Relaxed surfaces of TaW7 (Im-3m)

Miller indices refer to the conventional cell with roughly a = 6.4 Å. A slab's termination, or an adsorbate's site, needn't be the most stable one. Unless it was free, the lattice is the bulk crystal's, which may come from another functional.

A (100) slab (4 Ta and 28 W atoms), relaxed in r2SCAN:
32
Lattice="6.3614 0 0 0 6.3614 0 0 0 27.6229" pbc="T T F"
W 1.622 1.66 7.708
W 4.739 1.66 7.708
Ta 0 6.341 9.002
W 3.181 0.067 9.072
W 0 3.106 9.092
W 3.181 3.167 9.07
W 1.585 1.573 10.649
W 4.776 1.573 10.649
W 1.59 4.769 10.605
W 4.771 4.769 10.605
W 0 3.18 12.235
Ta 3.181 3.178 12.226
W 0 6.342 12.223
W 3.181 6.344 12.228
W 1.591 1.582 13.815
W 4.77 1.582 13.815
W 1.589 4.763 13.808
W 4.772 4.763 13.808
W 0 3.163 15.395
W 3.181 3.161 15.4
Ta 0 6.359 15.396
W 3.181 6.36 15.388
W 1.591 1.588 17.018
W 4.771 1.588 17.018
W 1.595 4.754 16.974
W 4.766 4.754 16.974
W 3.181 6.286 18.531
W 0 3.248 18.551
Ta 3.181 3.16 18.621
W 0 6.348 18.553
W 1.558 4.841 19.915
W 4.803 4.841 19.915

A (431) slab (9 Ta and 63 W atoms), relaxed in r2SCAN with the first 28 atoms held:
72
Lattice="5.5092 0 0 1.8364 18.7276 0 0 0 26.1282" pbc="T T F"
W 1.836 4.682 11.193
W 4.591 4.682 11.193
W 2.755 14.046 11.193
W 5.509 14.046 11.193
W 2.755 2.161 11.817
Ta 5.509 2.161 11.817
W 3.673 11.525 11.817
W 6.427 11.525 11.817
W 1.836 9.004 12.44
W 4.591 9.004 12.44
W 2.755 18.367 12.44
W 5.509 18.367 12.44
W 2.755 6.483 13.064
W 5.509 6.483 13.064
Ta 3.673 15.846 13.064
W 6.427 15.846 13.064
W 0.918 3.962 13.688
W 3.673 3.962 13.688
W 1.836 13.325 13.688
W 4.591 13.325 13.688
W 1.836 1.441 14.312
W 4.591 1.441 14.312
W 2.755 10.804 14.312
Ta 5.509 10.804 14.312
W 0.918 8.283 14.935
W 3.673 8.283 14.935
W 1.836 17.647 14.935
W 4.591 17.647 14.935
W 2.67 1.039 7.647
W 5.423 0.987 7.643
Ta 5.474 17.244 8.074
W 4.539 7.865 8.235
W 2.726 17.271 8.177
W 1.746 7.856 8.272
W 2.678 5.375 8.779
W 5.441 5.397 8.798
W 3.665 14.774 8.783
W 6.419 14.785 8.78
W 0.924 2.9 9.267
W 3.684 2.894 9.3
Ta 1.811 12.245 9.313
W 4.567 12.266 9.421
W 4.582 0.349 9.943
W 1.837 0.352 9.949
W 2.753 9.73 9.931
W 5.507 9.746 9.925
W 0.91 7.203 10.577
Ta 3.667 7.208 10.584
W 1.82 16.558 10.569
W 4.584 16.559 10.567
Ta 1.846 5.774 15.547
W 2.762 15.114 15.547
W 4.601 5.78 15.555
W 5.526 15.112 15.554
W 2.762 3.246 16.178
W 5.514 3.25 16.177
W 3.667 12.57 16.204
W 6.426 12.566 16.209
W 1.854 10.057 16.718
W 0.899 0.718 16.843
W 4.603 10.052 16.76
Ta 3.651 0.698 16.882
W 3.716 16.924 17.328
W 6.49 16.909 17.34
W 2.771 7.584 17.375
W 5.524 7.556 17.352
W 4.672 14.453 17.845
W 3.719 5.094 17.948
Ta 1.934 14.438 17.943
W 0.965 5.089 17.981
W 1.92 2.653 18.489
W 4.681 2.695 18.512

A (431) slab (9 Ta and 63 W atoms), relaxed in r2SCAN with the first 32 atoms held:
72
Lattice="5.5092 0 0 1.8364 18.7276 0 0 0 25.5044" pbc="T T F"
W 0.918 7.203 10.569
Ta 3.673 7.203 10.569
W 1.836 16.567 10.569
W 4.591 16.567 10.569
W 1.836 4.682 11.193
W 4.591 4.682 11.193
W 2.755 14.046 11.193
W 5.509 14.046 11.193
W 2.755 2.161 11.817
Ta 5.509 2.161 11.817
W 3.673 11.525 11.817
W 6.427 11.525 11.817
W 1.836 9.004 12.44
W 4.591 9.004 12.44
W 2.755 18.367 12.44
W 5.509 18.367 12.44
W 2.755 6.483 13.064
W 5.509 6.483 13.064
Ta 3.673 15.846 13.064
W 6.427 15.846 13.064
W 0.918 3.962 13.688
W 3.673 3.962 13.688
W 1.836 13.325 13.688
W 4.591 13.325 13.688
W 1.836 1.441 14.312
W 4.591 1.441 14.312
W 2.755 10.804 14.312
Ta 5.509 10.804 14.312
W 0.918 8.283 14.935
W 3.673 8.283 14.935
W 1.836 17.647 14.935
W 4.591 17.647 14.935
W 3.605 10.339 7.642
W 6.354 10.29 7.619
W 5.434 1.007 7.652
W 2.679 1.061 7.651
W 4.537 7.902 8.14
Ta 5.472 17.268 8.079
W 1.785 7.895 8.174
W 2.729 17.294 8.176
W 2.723 5.387 8.753
W 5.488 5.413 8.78
W 3.662 14.784 8.782
W 6.412 14.806 8.778
W 0.911 2.917 9.279
W 3.671 2.913 9.306
Ta 1.851 12.28 9.254
W 4.605 12.269 9.29
W 1.844 0.36 9.954
W 4.588 0.354 9.95
W 2.754 9.73 9.953
W 5.511 9.722 9.955
Ta 1.835 5.759 15.54
W 4.591 5.766 15.543
W 2.756 15.117 15.545
W 5.523 15.119 15.55
W 2.759 3.233 16.2
W 5.512 3.216 16.207
W 3.674 12.57 16.206
W 6.43 12.563 16.212
W 0.936 0.709 16.714
W 1.847 10.065 16.728
Ta 3.691 0.72 16.824
W 4.594 10.061 16.771
W 2.808 7.586 17.349
W 5.561 7.563 17.332
W 3.706 16.924 17.324
W 6.474 16.923 17.339
W 4.662 14.472 17.841
W 0.946 5.115 17.891
W 3.743 5.122 17.853
Ta 1.917 14.451 17.94

A (211) slab (4 Ta and 28 W atoms), relaxed in r2SCAN:
32
Lattice="5.5092 0 0 0 8.9964 0 0 0 25.2882" pbc="T T F"
W 2.68 6.685 7.685
W 5.434 6.738 7.702
Ta 3.608 0.03 8.737
W 0.845 4.497 8.809
W 3.598 4.497 8.846
W 0.86 8.989 8.846
W 1.891 2.255 9.976
W 4.654 2.257 9.972
W 1.837 6.753 10.076
W 4.581 6.754 10.076
W 0.012 0.012 11.321
W 2.778 0.017 11.325
Ta 0.012 4.495 11.347
W 2.765 4.494 11.336
W 0.932 2.25 12.608
W 3.688 2.255 12.605
W 0.904 6.748 12.68
W 3.658 6.753 12.683
Ta 1.825 8.993 13.942
W 1.825 4.51 13.967
W 4.567 4.515 13.963
W 4.58 8.992 13.952
W 2.764 2.256 15.212
W 5.509 2.255 15.212
W 2.691 6.756 15.316
W 5.454 6.753 15.312
W 0.977 4.491 16.442
W 3.747 8.995 16.442
W 0.991 8.995 16.479
Ta 3.738 4.528 16.551
W 1.912 2.24 17.586
W 4.666 2.186 17.603

A (110) slab with N added as an adsorbate (1 N, 2 Ta and 14 W atoms), relaxed in RPBE with the first 8 atoms held:
17
Lattice="5.559 0 0 -1.853 5.2411 0 0 0 21.7084" pbc="T T F"
W 0.916 1.295 6.259
W 3.7 1.314 6.289
W 0.006 3.927 6.289
W 2.79 3.946 6.259
W 0 0 8.469
W 2.78 0 8.469
W -0.927 2.621 8.469
Ta 1.853 2.621 8.469
W 3.713 1.306 10.71
W -0.011 3.938 10.741
W 0.925 1.311 10.777
W 2.778 3.932 10.777
W 1.839 2.63 12.947
W 2.795 0.037 12.967
W 4.603 2.593 12.967
Ta -1.828 5.224 13.054
N 0.03 3.91 14.064

A (110) slab with N added as an adsorbate (1 N, 2 Ta and 14 W atoms), relaxed in RPBE with the first 8 atoms held:
17
Lattice="5.559 0 0 -1.853 5.2411 0 0 0 21.7084" pbc="T T F"
W 0.916 1.295 6.259
W 3.7 1.314 6.289
W 0.006 3.927 6.289
W 2.79 3.946 6.259
W 0 0 8.469
W 2.78 0 8.469
W -0.927 2.621 8.469
Ta 1.853 2.621 8.469
W 2.797 3.938 10.721
W 0.927 1.32 10.752
W 3.712 1.315 10.769
W -0.005 3.932 10.764
W 0.958 5.201 12.872
W 1.826 2.638 13.003
W 4.581 2.615 12.984
Ta 5.556 0.006 13.069
N 0.538 1.675 14.129

A (110) slab with N added as an adsorbate (1 N, 2 Ta and 14 W atoms), relaxed in RPBE with the first 8 atoms held:
17
Lattice="5.559 0 0 -1.853 5.2411 0 0 0 21.7084" pbc="T T F"
Ta 0 0 6.192
W 2.78 0 6.301
W -0.927 2.621 6.301
W 1.853 2.621 6.293
W 0.927 1.31 8.469
W 3.706 1.31 8.469
W 0 3.931 8.469
W 2.78 3.931 8.469
Ta 1.854 2.62 10.747
W -1.845 5.235 10.714
W -0.923 2.626 10.771
W 0.922 5.236 10.771
W 3.778 1.259 12.889
W 0.916 1.319 13.025
W 2.768 3.938 13.026
W -0.054 3.969 12.991
N 1.471 2.891 14.1

A (431) slab (9 Ta and 63 W atoms), relaxed in r2SCAN+rVV10 with the first 28 atoms held:
72
Lattice="5.4993 0 0 1.8331 18.6942 0 0 0 26.1082" pbc="T T F"
W 1.833 4.674 11.186
W 4.583 4.674 11.186
W 2.75 14.021 11.186
W 5.499 14.021 11.186
W 2.75 2.157 11.809
Ta 5.499 2.157 11.809
W 3.666 11.504 11.809
W 6.416 11.504 11.809
W 1.833 8.988 12.431
W 4.583 8.988 12.431
W 2.75 18.335 12.431
W 5.499 18.335 12.431
W 2.75 6.471 13.054
W 5.499 6.471 13.054
Ta 3.666 15.818 13.054
W 6.416 15.818 13.054
W 0.917 3.955 13.677
W 3.666 3.955 13.677
W 1.833 13.302 13.677
W 4.583 13.302 13.677
W 1.833 1.438 14.299
W 4.583 1.438 14.299
W 2.75 10.785 14.299
Ta 5.499 10.785 14.299
W 0.917 8.269 14.922
W 3.666 8.269 14.922
W 1.833 17.616 14.922
W 4.583 17.616 14.922
W 2.665 1.04 7.648
W 5.414 0.988 7.644
Ta 5.465 17.214 8.074
W 4.531 7.853 8.233
W 2.722 17.241 8.177
W 1.744 7.844 8.271
W 2.675 5.366 8.775
W 5.433 5.388 8.794
W 3.659 14.748 8.78
W 6.407 14.759 8.778
W 0.923 2.895 9.267
W 3.679 2.889 9.299
Ta 1.808 12.222 9.307
W 4.559 12.243 9.416
W 4.574 0.349 9.942
W 1.834 0.352 9.947
W 2.75 9.713 9.929
W 5.498 9.729 9.922
W 0.909 7.19 10.573
Ta 3.66 7.194 10.58
W 1.817 16.529 10.566
W 4.576 16.529 10.563
Ta 1.843 5.764 15.531
W 4.592 5.77 15.538
W 2.757 15.088 15.531
W 5.516 15.086 15.538
W 2.758 3.24 16.159
W 5.504 3.244 16.158
W 3.659 12.548 16.186
W 6.413 12.544 16.192
W 1.85 10.04 16.703
W 4.595 10.036 16.745
W 0.896 0.716 16.823
Ta 3.644 0.696 16.862
W 5.514 7.543 17.335
W 3.708 16.893 17.311
W 6.477 16.879 17.324
W 2.766 7.57 17.358
W 4.663 14.425 17.826
W 3.712 5.084 17.928
Ta 1.929 14.41 17.925
W 0.962 5.08 17.961
W 1.916 2.645 18.468
W 4.673 2.687 18.491

A (431) slab (9 Ta and 63 W atoms), relaxed in r2SCAN+rVV10 with the first 32 atoms held:
72
Lattice="5.4993 0 0 1.8331 18.6942 0 0 0 25.4855" pbc="T T F"
W 0.917 7.19 10.563
Ta 3.666 7.19 10.563
W 1.833 16.537 10.563
W 4.583 16.537 10.563
W 1.833 4.674 11.186
W 4.583 4.674 11.186
W 2.75 14.021 11.186
W 5.499 14.021 11.186
W 2.75 2.157 11.809
Ta 5.499 2.157 11.809
W 3.666 11.504 11.809
W 6.416 11.504 11.809
W 1.833 8.988 12.431
W 4.583 8.988 12.431
W 2.75 18.335 12.431
W 5.499 18.335 12.431
W 2.75 6.471 13.054
W 5.499 6.471 13.054
Ta 3.666 15.818 13.054
W 6.416 15.818 13.054
W 0.917 3.955 13.677
W 3.666 3.955 13.677
W 1.833 13.302 13.677
W 4.583 13.302 13.677
W 1.833 1.438 14.299
W 4.583 1.438 14.299
W 2.75 10.785 14.299
Ta 5.499 10.785 14.299
W 0.917 8.269 14.922
W 3.666 8.269 14.922
W 1.833 17.616 14.922
W 4.583 17.616 14.922
W 3.599 10.323 7.642
W 6.343 10.275 7.619
W 5.424 1.008 7.651
W 2.674 1.062 7.651
W 4.53 7.889 8.139
Ta 5.463 17.238 8.078
W 1.783 7.882 8.172
W 2.725 17.264 8.174
W 2.719 5.378 8.749
W 5.478 5.403 8.776
W 3.656 14.757 8.778
W 6.401 14.779 8.774
W 0.911 2.912 9.278
W 3.666 2.908 9.305
W 4.598 12.247 9.29
Ta 1.849 12.258 9.253
W 4.58 0.353 9.948
W 1.841 0.36 9.952
W 2.749 9.713 9.951
W 5.501 9.705 9.953
Ta 1.832 5.749 15.523
W 4.583 5.756 15.526
W 2.751 15.09 15.529
W 5.513 15.092 15.533
W 2.753 3.227 16.182
W 5.501 3.21 16.189
W 3.667 12.547 16.188
W 6.418 12.541 16.194
W 0.934 0.707 16.7
W 1.844 10.048 16.713
Ta 3.684 0.719 16.809
W 4.586 10.043 16.755
W 5.55 7.549 17.315
W 2.802 7.572 17.332
W 3.699 16.894 17.307
W 6.462 16.892 17.322
W 3.736 5.109 17.834
W 4.653 14.444 17.822
W 0.945 5.103 17.872
Ta 1.914 14.422 17.922

A (211) slab (4 Ta and 28 W atoms), relaxed in r2SCAN+rVV10:
32
Lattice="5.4993 0 0 0 8.9804 0 0 0 25.2697" pbc="T T F"
W 2.675 2.307 7.685
W 5.425 2.254 7.702
Ta 3.602 8.949 8.735
W 0.859 0.006 8.844
W 0.845 4.493 8.808
W 3.593 4.493 8.844
W 1.888 6.73 9.974
W 4.646 6.727 9.971
W 1.833 2.239 10.074
W 4.573 2.239 10.074
Ta 0.011 4.494 11.341
W 2.76 4.494 11.331
W 0.011 8.969 11.316
W 2.773 8.964 11.319
W 0.93 6.735 12.599
W 3.681 6.73 12.596
W 0.903 2.245 12.67
W 3.651 2.239 12.673
Ta 1.822 0.004 13.929
W 4.573 0.004 13.939
W 1.822 4.479 13.953
W 4.56 4.474 13.95
W 0 6.73 15.196
W 2.76 6.729 15.196
W 2.686 2.237 15.299
W 5.444 2.24 15.295
W 3.74 0.003 16.426
W 0.974 4.496 16.426
W 0.988 0.003 16.462
Ta 3.73 4.459 16.535
W 1.908 6.744 17.568
W 4.657 6.797 17.585
